Relaxed surfaces of Cu11Ni14Co18Ir (R3m)

Miller indices refer to the conventional cell with roughly a = 5.0 Å, c = 66.9 Å. A slab's termination, or an adsorbate's site, needn't be the most stable one. Unless it was free, the lattice is the bulk crystal's, which may come from another functional.

A (0001) slab (18 Co, 11 Cu, 1 Ir and 14 Ni atoms, net moment 39.8 μB), relaxed in RPBE with the first 28 atoms held:
44
Lattice="5.0862 0 0 -2.5431 4.4048 0 0 0 34.9147" pbc="T T F"
Ni 1.284 0.741 11.395
Ni 3.802 0.741 11.395
Ni 0 2.937 11.408
Ni 2.543 2.922 11.395
Ni 0 0 13.428
Co 2.543 0.002 13.428
Co 1.274 2.201 13.428
Co 3.813 2.201 13.428
Co 1.301 0.751 15.428
Co 3.785 0.751 15.428
Co 2.543 2.903 15.428
Ni 0 2.937 15.453
Ir 0 0 17.503
Co 2.543 0.014 17.516
Co 1.284 2.195 17.516
Co 3.803 2.195 17.516
Co 1.3 0.751 19.58
Co 3.786 0.751 19.58
Ni 0 2.937 19.569
Co 2.543 2.903 19.58
Ni 0 0 21.6
Co 2.543 0.012 21.61
Co 1.282 2.196 21.61
Co 3.804 2.196 21.61
Co 1.276 0.737 23.617
Co 3.811 0.737 23.617
Ni 0 2.937 23.607
Co 2.543 2.932 23.617
Cu 0 0 7.171
Cu 2.543 0.004 7.202
Cu 1.275 2.201 7.202
Cu 3.811 2.201 7.202
Cu 0 1.467 9.304
Ni 2.543 1.468 9.323
Cu -1.272 3.671 9.304
Cu 1.272 3.671 9.304
Ni 0 0 25.635
Ni 2.543 0.001 25.635
Ni 1.273 2.202 25.635
Ni 3.814 2.202 25.635
Cu 0 1.469 27.735
Cu 2.543 1.468 27.721
Cu -1.271 3.671 27.735
Cu 1.271 3.671 27.735

A (0001) slab with C added as an adsorbate (1 C, 18 Co, 11 Cu, 1 Ir and 14 Ni atoms, net moment 40.2 μB), relaxed in RPBE with the first 36 atoms held:
45
Lattice="5.0862 0 0 -2.5431 4.4048 0 0 0 34.9147" pbc="T T F"
Cu 0 0 5.921
Cu 2.543 0.004 5.952
Cu 1.275 2.201 5.952
Cu 3.811 2.201 5.952
Cu 0 1.467 8.054
Ni 2.543 1.468 8.073
Cu -1.272 3.671 8.054
Cu 1.272 3.671 8.054
Ni 1.284 0.741 10.145
Ni 3.802 0.741 10.145
Ni 2.543 2.922 10.145
Ni 0 2.937 10.158
Ni 0 0 12.178
Co 2.543 0.002 12.178
Co 1.274 2.201 12.178
Co 3.813 2.201 12.178
Co 1.301 0.751 14.178
Co 3.785 0.751 14.178
Ni 0 2.937 14.203
Co 2.543 2.903 14.178
Ir 0 0 16.253
Co 2.543 0.014 16.266
Co 1.284 2.195 16.266
Co 3.803 2.195 16.266
Co 1.3 0.751 18.33
Co 3.786 0.751 18.33
Ni 0 2.937 18.319
Co 2.543 2.903 18.33
Ni 0 0 20.35
Co 2.543 0.012 20.36
Co 1.282 2.196 20.36
Co 3.804 2.196 20.36
Co 1.276 0.737 22.367
Co 3.811 0.737 22.367
Ni 0 2.937 22.357
Co 2.543 2.932 22.367
Ni 1.27 2.195 24.381
Ni 3.808 2.195 24.382
Ni -0.004 4.391 24.393
Ni 2.539 4.399 24.385
Cu 2.534 1.428 26.491
Cu -0.009 1.466 26.533
Cu -1.253 3.683 26.517
Cu 1.235 3.683 26.517
C 2.534 2.915 27.594

A (0001) slab with C added as an adsorbate (1 C, 18 Co, 11 Cu, 1 Ir and 14 Ni atoms, net moment 40.3 μB), relaxed in RPBE with the first 36 atoms held:
45
Lattice="5.0862 0 0 -2.5431 4.4048 0 0 0 34.9147" pbc="T T F"
Cu 0 0 5.921
Cu 2.543 0.004 5.952
Cu 1.275 2.201 5.952
Cu 3.811 2.201 5.952
Cu 0 1.467 8.054
Ni 2.543 1.468 8.073
Cu -1.272 3.671 8.054
Cu 1.272 3.671 8.054
Ni 1.284 0.741 10.145
Ni 3.802 0.741 10.145
Ni 2.543 2.922 10.145
Ni 0 2.937 10.158
Ni 0 0 12.178
Co 2.543 0.002 12.178
Co 1.274 2.201 12.178
Co 3.813 2.201 12.178
Co 1.301 0.751 14.178
Co 3.785 0.751 14.178
Ni 0 2.937 14.203
Co 2.543 2.903 14.178
Ir 0 0 16.253
Co 2.543 0.014 16.266
Co 1.284 2.195 16.266
Co 3.803 2.195 16.266
Co 1.3 0.751 18.33
Co 3.786 0.751 18.33
Ni 0 2.937 18.319
Co 2.543 2.903 18.33
Ni 0 0 20.35
Co 2.543 0.012 20.36
Co 1.282 2.196 20.36
Co 3.804 2.196 20.36
Co 1.276 0.737 22.367
Co 3.811 0.737 22.367
Ni 0 2.937 22.357
Co 2.543 2.932 22.367
Ni 1.266 2.195 24.4
Ni 3.809 2.199 24.366
Ni -0.01 4.404 24.4
Ni 2.541 4.403 24.402
Cu 0.027 1.45 26.533
Cu 2.507 1.448 26.507
Cu -1.274 3.704 26.533
Cu 1.268 3.669 26.532
C 3.797 2.192 27.608
